Relaxed crystal structures

TaGa (Cmcm), relaxed in r2SCAN+rVV10:
{"group": "Cmcm", "cell": {"a": 3.491, "b": 9.862, "c": 3.725}, "sites": [["Ta", "4c", 0, 0.1578, 0.25], ["Ga", "4c", 0, 0.4224, 0.25]]}

TaGa (P4/mmm), relaxed in r2SCAN+rVV10:
{"group": "P4/mmm", "cell": {"a": 2.815, "c": 4.072}, "sites": [["Ta", "1a", 0, 0, 0], ["Ga", "1d", 0.5, 0.5, 0.5]]}

HfGa (P4/mmm), relaxed in r2SCAN+rVV10:
{"group": "P4/mmm", "cell": {"a": 2.98, "c": 4.021}, "sites": [["Hf", "1a", 0, 0, 0], ["Ga", "1d", 0.5, 0.5, 0.5]]}

CdGa2SnAs4 (I-42m), relaxed in r2SCAN+rVV10:
{"group": "I-42m", "cell": {"a": 5.852, "c": 11.732}, "sites": [["Cd", "2a", 0, 0, 0], ["Ga", "4d", 0, 0.5, 0.25], ["Sn", "2b", 0, 0, 0.5], ["As", "8i", 0.2502, 0.2502, 0.1346]]}

ZnGa2SiAs4 (I-42m), relaxed in r2SCAN+rVV10:
{"group": "I-42m", "cell": {"a": 5.618, "c": 11.084}, "sites": [["Zn", "2a", 0, 0, 0], ["Ga", "4d", 0, 0.5, 0.25], ["Si", "2b", 0, 0, 0.5], ["As", "8i", 0.2437, 0.2437, 0.3781]]}

CdGa2SnAs4 (I-4), relaxed in r2SCAN+rVV10:
{"group": "I-4", "cell": {"a": 5.864, "c": 11.651}, "sites": [["Ga", "2a", 0, 0, 0], ["Ga", "2c", 0, 0.5, 0.25], ["Cd", "2d", 0, 0.5, 0.75], ["Sn", "2b", 0, 0, 0.5], ["As", "8g", 0.2263, 0.2502, 0.1265]]}

Nb (Im-3m), relaxed in r2SCAN+rVV10:
{"group": "Im-3m", "cell": {"a": 3.293}, "sites": [["Nb", "2a", 0, 0, 0]]}

Ga2BiSb (I-42d), relaxed in r2SCAN+rVV10:
{"group": "I-42d", "cell": {"a": 6.214, "c": 12.401}, "sites": [["Ga", "8d", 0.2604, 0.25, 0.125], ["Bi", "4a", 0, 0, 0], ["Sb", "4b", 0, 0, 0.5]]}

Ga2BiSb (I-42d), relaxed in PBEsol:
{"group": "I-42d", "cell": {"a": 6.221, "c": 12.427}, "sites": [["Ga", "8d", 0.2605, 0.25, 0.125], ["Bi", "4a", 0, 0, 0], ["Sb", "4b", 0, 0, 0.5]]}
